Relaxed structures from a DFT study of these cases:
- an O vacancy with added N near the interface of amorphous Al2O3 on amorphous In3GaZn2O8
- an O vacancy near the interface of amorphous Al2O3 on amorphous In3GaZn2O8

They can include metastable forms and reference structures, such as a clean host or a free molecule. Learned potentials proposed many of the starting structures, and made any amorphous part.

A periodic cell (Al52Ga10In30NO157Zn20, charge +4, net moment 1 μB), relaxed in HSE06:
270
Lattice="11 0 0 0 11 0 0 0 26.1985" pbc="T T T"
In 8.169 3.547 0.176
O 7.544 9.44 0.247
O 0.342 10.098 0.214
In 2.609 3.82 0.587
O 5.57 7.191 0.591
Zn 6.81 0.125 0.805
Zn 3.506 0.375 0.758
Ga 5.752 5.333 1.022
O 5.977 3.165 1.062
In 3.522 7.517 1.087
In 9.398 9.142 1.09
O 9.33 4.981 1.152
O 1.368 7.749 1.17
O 3.894 5.252 1.402
Zn 0.144 2.564 1.52
In 0.174 6.051 1.46
O 9.238 2.668 1.732
O 3.262 9.712 1.736
O 3.293 2.109 1.873
Zn 1.328 9.702 1.942
O 1.099 4.08 2.305
O 9.458 7.49 2.401
O 5.815 0.155 2.463
O 0.821 0.928 2.512
O 8.86 10.649 2.519
In 5.341 2.177 2.735
O 6.532 5.663 2.747
Zn 8.46 5.755 2.752
O 3.998 7.308 3.149
Ga 10.356 0.183 3.445
Ga 2.31 1.644 3.411
Zn 4.131 5.203 3.385
Zn 8.898 2.815 3.627
O 0.58 6.584 3.639
O 0.212 9.518 3.616
In 4.275 9.526 3.552
O 7.179 2.051 3.867
O 9.466 4.585 4.056
Ga 10.187 7.786 4.128
In 7.267 10.767 4.099
O 3.442 0.415 4.212
O 4.691 3.51 4.208
Zn 2.35 7.166 4.229
O 6.14 9.007 4.203
In 0.671 4.528 4.343
In 6.393 6.982 4.54
O 10.007 1.503 4.63
O 2.704 5.346 4.821
O 1.763 2.646 4.864
O 8.516 7.216 5.007
O 2.93 8.752 5.177
Zn 1.186 9.55 5.361
In 6.342 2.958 5.554
O 6.84 5.065 5.641
O 8.67 10.228 5.698
O 6.271 0.623 5.846
Zn 4.246 0.664 5.908
O 10.813 8.194 5.912
In 8.955 5.122 6.037
In 3.187 3.902 6.119
O 0.092 4.95 6.312
O 5.26 7.088 6.349
In 9.13 1.085 6.501
Zn 1.124 1.66 6.477
O 4.606 2.456 6.701
O 8.122 3.033 6.735
O 1.147 10.726 6.848
In 8.831 8.47 6.879
Zn 0.397 6.671 7.056
In 3.841 8.313 7.077
Zn 5.884 5.52 7.266
O 4.21 10.363 7.367
O 10.585 1.972 7.563
O 2.092 2.958 7.649
O 9.301 6.518 7.632
In 6.374 10.777 7.732
O 1.814 7.88 7.895
O 4.205 4.783 8.037
O 7.163 8.908 8.141
Ga 0.843 9.553 8.196
O 8.138 0.755 8.389
In 3.904 2.6 8.672
In 7.971 2.898 8.828
O 10.107 9.206 8.771
O 6.84 4.825 8.94
In 0.387 3.03 9.072
Zn 8.671 5.694 9.239
O 5.371 0.936 9.267
O 4.458 8.498 9.316
In 3.75 10.535 9.474
O 9.555 3.995 9.68
O 1.753 9.799 9.822
O 2.765 1.346 9.904
In 4.895 5.278 9.935
Zn 2.29 7.736 9.877
In 6.506 8.32 10.052
In 8.89 0.053 10.262
O 10.511 1.399 10.448
O 1.731 3.88 10.37
O 8.451 7.244 10.422
Ga 10.091 8.168 10.355
O 4.553 3.313 10.618
O 0.493 7.041 10.604
Zn 1.175 0.5 10.769
O 7.791 1.976 10.77
O 3.153 6.314 10.858
Zn 5.873 1.851 10.976
O 7.193 10.033 11.043
O 5.912 6.549 11.372
Ga 2.861 2.873 11.461
O 10.04 9.609 11.555
In 1.222 5.417 11.714
In 9.32 2.903 11.808
N 3.703 9.727 11.962
Zn 7.891 6.312 12.086
O 4.806 9.213 12.12
O 2.017 1.467 12.321
O 10.912 3.937 12.435
O 8.018 4.504 12.586
In 4.223 6.275 12.634
O 5.44 1.242 12.737
Zn 6.396 10.579 12.693
O 3.131 4.38 12.764
O 8.441 7.801 13.289
Ga 9.906 9.036 13.299
O 10.019 1.417 13.391
Ga 0.846 1.431 13.698
In 2.442 9.352 13.728
O 0.588 8.346 13.753
O 0.89 5.68 13.917
O 3.562 7.554 13.998
Ga 5.89 2.152 14.225
O 5.659 3.99 14.199
Al 10.998 4.198 14.155
Al 7.605 4.223 14.271
O 7.688 2.438 14.524
Zn 3.707 4.149 14.568
O 6.42 10.234 14.596
O 1.381 10.915 14.577
O 1.019 2.906 14.784
In 7.218 8.342 14.802
Al 0.697 7.04 14.945
O 9.411 9.891 14.874
O 9.464 4.489 14.972
In 9.123 1.077 15.265
O 7.321 5.713 15.346
O 3.052 9.299 15.731
O 10.135 7.213 15.805
O 5.239 1.496 15.876
O 4.039 5.721 15.928
Al 3.639 7.567 15.908
Al 9.004 5.86 16.007
O 5.638 7.601 15.97
O 1.901 6.821 16.173
Al 6.134 10.964 16.208
O 3.053 3.473 16.315
Al 1.842 10.474 16.309
Al 5.77 5.763 16.403
Al 9.779 8.928 16.36
Al 1.201 2.606 16.587
O 10.381 2.047 16.698
Al 2.36 5.162 16.745
O 8.095 8.446 16.735
O 7.776 0.366 16.76
O 2.052 1.102 16.885
O 0.304 9.66 16.948
Al 4.569 2.763 17
O 0.662 4.301 17.056
O 5.762 4.087 17.195
O 5.496 9.78 17.35
Al 9.74 3.487 17.505
O 8.875 5.061 17.546
Al 6.518 8.202 17.556
O 8.022 2.801 17.89
O 3.85 7.713 17.862
O 6.611 6.327 17.979
Al 7.252 4.382 18.157
O 2.591 10.204 18.194
Al 7.869 1.134 18.364
Al 4.098 9.371 18.355
O 4.193 1.943 18.469
O 2.547 5.279 18.478
Al 2.509 1.068 18.737
Al 0.837 9.567 18.696
O 1.401 2.543 18.768
Al 2.722 6.935 18.984
Al 1.109 4.345 19.125
O 6.436 0.52 19.196
O 1.323 7.946 19.17
O 9.32 0.811 19.338
O 10.177 3.444 19.258
O 6.78 8.479 19.283
O 10.154 9.047 19.279
O 0.804 0.183 19.538
O 0.014 5.701 19.49
Al 10.869 1.799 19.551
Al 7.198 6.751 19.724
O 7.486 4.699 19.899
Al 10.656 7.396 19.935
Al 5.035 1.464 19.987
Al 9.418 5.01 20.04
O 8.908 6.774 20.051
O 4.51 9.329 20.139
Al 6.349 9.938 20.334
Al 9.453 10.298 20.267
O 3.325 0.814 20.415
O 3.447 6.748 20.562
O 5.876 2.79 20.95
O 1.844 4.276 20.891
O 5.92 6.349 20.894
O 7.952 10.169 21.083
O 0.435 1.876 21.268
Al 6.083 4.599 21.323
Al 4.821 7.726 21.313
O 5.535 0.317 21.428
Al 0.935 0.165 21.454
O 2.019 9.779 21.538
Al 3.74 10.394 21.511
Al 2.942 5.463 21.644
O 0.141 7.388 21.641
O 9.759 4.644 21.741
O 10.392 10.39 21.725
O 6.16 8.746 21.961
Al 1.37 3.066 22.084
O 4.349 4.524 22.201
Al 6.433 1.655 22.262
Al 1.678 8.126 22.398
Al 0.144 5.741 22.575
O 3.616 8.312 22.562
O 8.113 2.129 22.712
Al 7.565 9.473 22.654
O 7.133 4.75 22.827
O 1.927 6.303 22.799
Al 8.697 3.863 22.909
O 2.752 2.363 22.978
O 0.685 4.045 23.313
O 3.907 10.872 23.314
O 0.959 0.382 23.434
Al 10.471 9.981 23.423
Al 4.123 3.343 23.493
O 9.01 8.863 23.457
O 7.016 10.953 23.62
O 5.551 2.29 23.691
Al 2.587 0.839 23.876
O 0.729 8.772 23.877
O 10.127 5.953 23.991
O 5.009 6.441 24.005
Al 8.325 1.159 24.226
Al 6.553 5.771 24.179
Al 4.106 7.878 24.189
Al 5.345 10.734 24.325
Al 9.319 7.389 24.448
O 9.778 0.249 24.571
O 9.261 3.535 24.563
O 7.585 7.112 24.773
O 5.358 9.05 24.792
Al 10.976 4.04 24.903
Al 0.445 0.667 25.349
O 4.008 3.364 25.269
O 2.803 8.039 25.348
O 2.262 0.73 25.558
Al 5.596 2.454 25.59
O 6.605 4.737 25.606
Al 1.003 8.415 25.637
O 7.423 1.705 25.653
O 5.125 0.676 25.827
O 0.288 2.403 25.788
Al 6.553 8.183 25.765
O 10.239 7.802 25.891
O 1.026 4.974 26.001

A periodic cell (Al52Ga10In30O158Zn20), relaxed in r2SCAN:
270
Lattice="11 0 0 0 11 0 0 0 26.1985" pbc="T T T"
O 7.542 9.476 0.237
O 0.327 10.068 0.203
In 8.243 3.521 0.388
In 2.549 3.762 0.617
O 5.554 7.165 0.628
Zn 6.922 0.239 0.782
Zn 3.59 0.333 0.753
O 9.199 5.192 1.025
Ga 5.731 5.274 1.044
O 5.962 3.195 1.145
In 3.472 7.457 1.098
In 9.395 9.11 1.07
O 1.315 7.731 1.152
O 3.851 5.221 1.413
In 0.07 6.038 1.406
Zn 0.043 2.448 1.594
O 9.183 2.24 1.706
O 3.264 9.675 1.73
O 3.28 2.051 1.875
Zn 1.328 9.701 1.953
O 1.037 3.991 2.259
O 5.849 0.104 2.409
O 9.434 7.5 2.41
O 0.841 0.809 2.537
O 8.851 10.515 2.58
Zn 8.427 5.742 2.727
In 5.314 2.107 2.774
O 6.489 5.625 2.78
O 3.94 7.262 3.165
Ga 2.313 1.573 3.425
Zn 4.136 5.176 3.411
Ga 10.33 0.111 3.49
Zn 8.886 2.724 3.535
O 0.563 6.521 3.607
O 0.234 9.451 3.631
In 4.259 9.454 3.571
O 7.158 1.987 3.897
O 9.43 4.509 4.007
Ga 10.182 7.738 4.124
In 7.259 10.701 4.114
O 3.532 0.403 4.204
O 4.672 3.484 4.226
O 6.128 8.935 4.227
In 0.647 4.458 4.311
Zn 2.308 7.121 4.282
O 10.016 1.47 4.645
In 6.382 6.907 4.607
O 2.672 5.29 4.817
O 1.753 2.587 4.857
O 8.521 7.133 5.01
O 2.929 8.713 5.209
Zn 1.174 9.489 5.377
In 6.322 2.898 5.585
O 8.753 10.147 5.639
O 6.81 5.014 5.681
O 6.293 0.533 5.901
O 10.837 8.093 5.901
Zn 4.239 0.568 5.966
In 8.94 5.024 6.04
In 3.169 3.883 6.179
O 0.089 4.87 6.293
O 5.172 6.972 6.367
In 9.093 1.01 6.514
Zn 1.082 1.616 6.467
O 4.583 2.384 6.705
O 8.127 2.975 6.716
O 1.096 10.678 6.842
In 8.869 8.401 6.889
Zn 0.379 6.578 7.084
In 3.853 8.288 7.169
Zn 5.847 5.45 7.345
O 4.164 10.334 7.454
O 10.55 1.944 7.555
O 2.063 2.865 7.652
O 9.303 6.417 7.651
In 6.309 10.713 7.84
O 1.796 7.786 7.895
O 7.131 8.802 8.019
O 4.147 4.703 8.077
Ga 0.862 9.492 8.201
O 8.103 0.713 8.414
In 3.858 2.442 8.696
O 10.13 9.074 8.729
In 7.93 2.851 8.838
O 6.834 4.712 8.91
In 0.347 2.951 9.118
O 5.308 0.884 9.323
Zn 8.627 5.644 9.298
O 4.467 8.412 9.346
O 9.515 3.946 9.723
O 2.682 1.221 9.936
Zn 2.196 7.607 9.877
O 1.705 9.67 9.855
In 3.783 10.389 9.87
In 6.611 8.24 9.981
In 4.759 5.144 10.05
In 8.783 0.072 10.391
O 10.459 1.35 10.445
O 1.701 3.803 10.377
O 8.509 7.216 10.45
Ga 10.142 8.117 10.376
O 4.498 3.17 10.631
O 0.493 6.937 10.665
Zn 1.047 0.334 10.763
O 7.744 1.999 10.832
O 6.98 10.112 10.834
Zn 5.851 1.754 11.031
O 3.166 6.338 10.978
O 5.968 6.48 11.033
Ga 2.775 2.68 11.475
O 10.006 9.586 11.554
In 9.241 3.004 11.866
In 1.381 5.343 11.862
O 3.845 9.603 11.941
Zn 7.806 6.479 12.206
In 4.449 7.485 12.226
O 1.917 1.224 12.303
O 10.82 4.044 12.524
Zn 5.857 10.253 12.62
O 5.287 1.119 12.731
O 7.965 4.61 12.669
O 2.873 4.04 12.752
O 6.252 8.31 12.804
O 9.958 1.419 13.339
Ga 10.003 8.985 13.321
O 8.784 7.59 13.521
In 2.559 9.546 13.618
Ga 0.774 1.411 13.682
O 0.707 8.403 13.737
O 3.394 7.575 13.963
O 0.985 5.653 14.073
Ga 5.865 1.981 14.206
O 5.591 3.837 14.198
Al 0.005 4.225 14.25
Al 7.375 4.2 14.262
Zn 3.743 4.389 14.35
O 7.665 2.432 14.484
In 7.203 8.482 14.629
O 6.459 10.449 14.635
O 1.34 10.931 14.6
O 0.981 2.862 14.772
O 9.454 9.925 14.854
Al 0.807 7.118 14.952
In 9.118 1.083 15.247
O 9.581 4.431 15.288
O 7.302 5.649 15.375
O 3.143 9.415 15.711
O 4.055 5.771 15.838
Al 3.672 7.65 15.813
O 5.251 1.532 15.938
O 10.252 7.249 15.865
O 5.646 7.671 15.944
Al 8.992 5.982 16.008
O 1.963 6.93 16.239
Al 6.172 0.031 16.261
O 3.041 3.532 16.267
Al 9.808 8.949 16.328
Al 1.868 10.512 16.279
Al 5.756 5.851 16.389
Al 1.262 2.635 16.549
O 10.423 2.046 16.717
Al 2.407 5.217 16.678
O 8.12 8.412 16.652
O 7.837 0.382 16.806
O 2.113 1.135 16.874
Al 4.555 2.854 16.948
O 0.331 9.71 16.941
O 0.702 4.343 17.028
O 5.731 4.181 17.207
Al 9.787 3.641 17.26
O 5.53 9.839 17.385
Al 6.547 8.26 17.5
O 8.891 5.221 17.616
O 8.042 2.909 17.764
O 3.888 7.756 17.863
O 6.598 6.408 17.973
Al 7.26 4.468 18.11
O 2.614 10.258 18.223
Al 7.913 1.265 18.333
Al 4.111 9.409 18.333
O 2.577 5.319 18.436
O 4.214 2.048 18.456
Al 2.555 1.139 18.707
Al 0.851 9.634 18.676
O 1.445 2.593 18.754
Al 2.718 6.982 18.933
Al 1.105 4.399 19.035
O 10.21 3.526 19.111
O 6.471 0.641 19.168
O 1.336 8.021 19.172
O 6.82 8.563 19.253
O 10.152 9.121 19.261
O 9.318 0.914 19.355
O 0.053 5.789 19.434
O 0.792 0.238 19.527
Al 10.877 1.886 19.473
Al 7.204 6.828 19.696
O 7.472 4.758 19.869
Al 9.433 5.06 19.883
Al 10.655 7.465 19.899
Al 5.07 1.58 19.967
O 8.917 6.833 20.022
O 4.529 9.398 20.135
Al 9.461 10.382 20.246
Al 6.37 10.032 20.28
O 3.338 0.919 20.404
O 3.425 6.815 20.542
O 1.831 4.333 20.872
O 5.922 6.431 20.88
O 5.893 2.87 20.967
O 7.958 10.241 21.067
O 0.424 1.935 21.23
Al 6.123 4.672 21.307
Al 4.811 7.804 21.293
Al 0.937 0.225 21.428
O 5.555 0.401 21.386
O 2.06 9.855 21.536
Al 3.778 10.516 21.473
O 9.814 4.66 21.59
Al 2.924 5.523 21.62
O 0.121 7.469 21.618
O 10.399 10.434 21.719
O 6.144 8.824 21.983
Al 1.351 3.122 22.056
O 4.342 4.607 22.2
Al 6.485 1.716 22.293
Al 1.677 8.179 22.375
Al 0.079 5.78 22.488
O 3.599 8.293 22.581
O 8.15 2.302 22.676
Al 7.539 9.6 22.653
O 7.161 4.867 22.823
O 1.858 6.322 22.78
Al 8.803 4.107 22.943
O 2.735 2.431 22.989
O 0.608 4.061 23.306
O 3.955 10.932 23.288
O 0.982 0.442 23.419
Al 10.435 10.023 23.415
Al 4.115 3.421 23.495
O 8.961 8.919 23.468
O 7.013 0.101 23.575
O 5.561 2.407 23.68
O 9.793 5.9 23.746
Al 2.619 0.875 23.863
O 0.723 8.826 23.856
O 4.971 6.442 24.099
Al 8.505 1.502 24.247
Al 6.521 5.765 24.228
Al 4.104 7.91 24.208
Al 5.385 10.805 24.339
Al 9.216 7.39 24.404
O 9.805 0.332 24.565
O 9.312 3.373 24.587
O 7.521 7.12 24.835
O 5.342 9.104 24.824
Al 0.042 3.86 24.937
O 3.977 3.403 25.281
O 2.78 8.04 25.347
Al 0.502 0.613 25.352
O 2.32 0.616 25.542
O 7.432 1.793 25.649
Al 5.654 2.598 25.581
O 6.562 4.607 25.573
Al 0.986 8.409 25.615
O 5.159 0.771 25.82
O 0.44 2.344 25.84
O 10.232 7.761 25.796
Al 6.512 8.212 25.82
O 0.977 4.965 25.954
